Relaxed crystal structures

NbO2(CO2) (R-3m), relaxed in r2SCAN+rVV10:
{"group": "R-3m", "cell": {"a": 3.144, "c": 27.923}, "sites": [["Nb", "3a", 0, 0, 0], ["C", "3b", 0, 0, 0.5], ["O", "6c", 0, 0, 0.2977], ["O", "6c", 0, 0, 0.4584]]}

NbO2(CO2) (P42/mnm), relaxed in r2SCAN+rVV10:
{"group": "P4_2/mnm", "cell": {"a": 4.938, "c": 13.081}, "sites": [["Nb", "4e", 0, 0, 0.2209], ["C", "4f", 0.1092, 0.1092, 0], ["O", "8j", 0.1882, 0.1882, 0.0858], ["O", "8j", 0.2185, 0.2185, 0.3003]]}

NbO2(CO2) (C2/m), relaxed in r2SCAN+rVV10:
{"group": "C2/m", "cell": {"a": 15.976, "b": 5.943, "c": 3.86, "beta": 85.41}, "sites": [["Nb", "4i", 0.1771, 0, 0.0653], ["C", "4g", 0, 0.1292, 0], ["O", "8j", 0.0685, 0.221, 0.0487], ["O", "4e", 0.25, 0.25, 0], ["O", "4i", 0.1611, 0, 0.5347]]}

NbO2(CO2) (R-3), relaxed in r2SCAN+rVV10:
{"group": "R-3", "cell": {"a": 15.273, "c": 7.954}, "sites": [["Nb", "18f", 0.2501, 0.2218, 0.4449], ["C", "18f", 0.282, 0.1432, 0.1226], ["O", "18f", 0.2122, 0.1436, 0.2048], ["O", "18f", 0.3886, 0.224, 0.3552], ["O", "18f", 0.1254, 0.2131, 0.4706], ["O", "18f", 0.3225, 0.2939, 0.6298]]}

NbO2(CO2) (Cmm2), relaxed in r2SCAN+rVV10:
{"group": "Cmm2", "cell": {"a": 7.268, "b": 13.256, "c": 3.955}, "sites": [["Nb", "4c", 0.25, 0.25, 0.045], ["C", "4e", 0, 0.0584, 0.0023], ["O", "8f", 0.1549, 0.0996, 0.0052], ["O", "4e", 0, 0.2929, 0.978], ["O", "4c", 0.25, 0.25, 0.4955]]}

NbO2(CO2) (P42/mnm), relaxed in r2SCAN+rVV10:
{"group": "P4_2/mnm", "cell": {"a": 7.514, "c": 6.248}, "sites": [["Nb", "4e", 0, 0, 0.2026], ["C", "4g", 0.2524, -0.2524, 0], ["O", "4f", 0.1386, 0.1386, 0], ["O", "4g", 0.3754, -0.3754, 0], ["O", "8j", 0.3059, 0.3059, 0.322]]}

NbO2(CO2) (P21/c), relaxed in r2SCAN+rVV10:
{"group": "P2_1/c", "cell": {"a": 7.081, "b": 9.455, "c": 5.784, "beta": 121.75}, "sites": [["Nb", "4e", 0.3939, 0.1216, 0.0532], ["C", "4e", 0.0716, -0.0519, 0.1154], ["O", "4e", 0.277, -0.0411, 0.2204], ["O", "4e", 0.0301, 0.1375, -0.1764], ["O", "4e", 0.4006, 0.2606, -0.1718], ["O", "4e", 0.6695, 0.0395, 0.2156]]}

NbO2(CO2) (P21/c), relaxed in r2SCAN+rVV10:
{"group": "P2_1/c", "cell": {"a": 5.627, "b": 14.726, "c": 9.207, "beta": 124.67}, "sites": [["Nb", "4e", 0.1009, 0.1132, 0.3253], ["Nb", "4e", 0.1211, 0.6479, 0.8672], ["C", "4e", 0.2111, 0.1107, 0.0202], ["C", "4e", 0.4379, 0.1027, 0.976], ["O", "4e", 0.0243, 0.7324, 0.3052], ["O", "4e", 0.0378, 0.6313, 0.6097], ["O", "4e", 0.0662, 0.6417, 0.0499], ["O", "4e", 0.147, 0.5097, 0.8609], ["O", "4e", 0.2865, 0.0958, 0.174], ["O", "4e", 0.3094, 0.5793, 0.4058], ["O", "4e", 0.3411, 0.1177, 0.818], ["O", "4e", 0.4722, 0.1575, 0.5074]]}
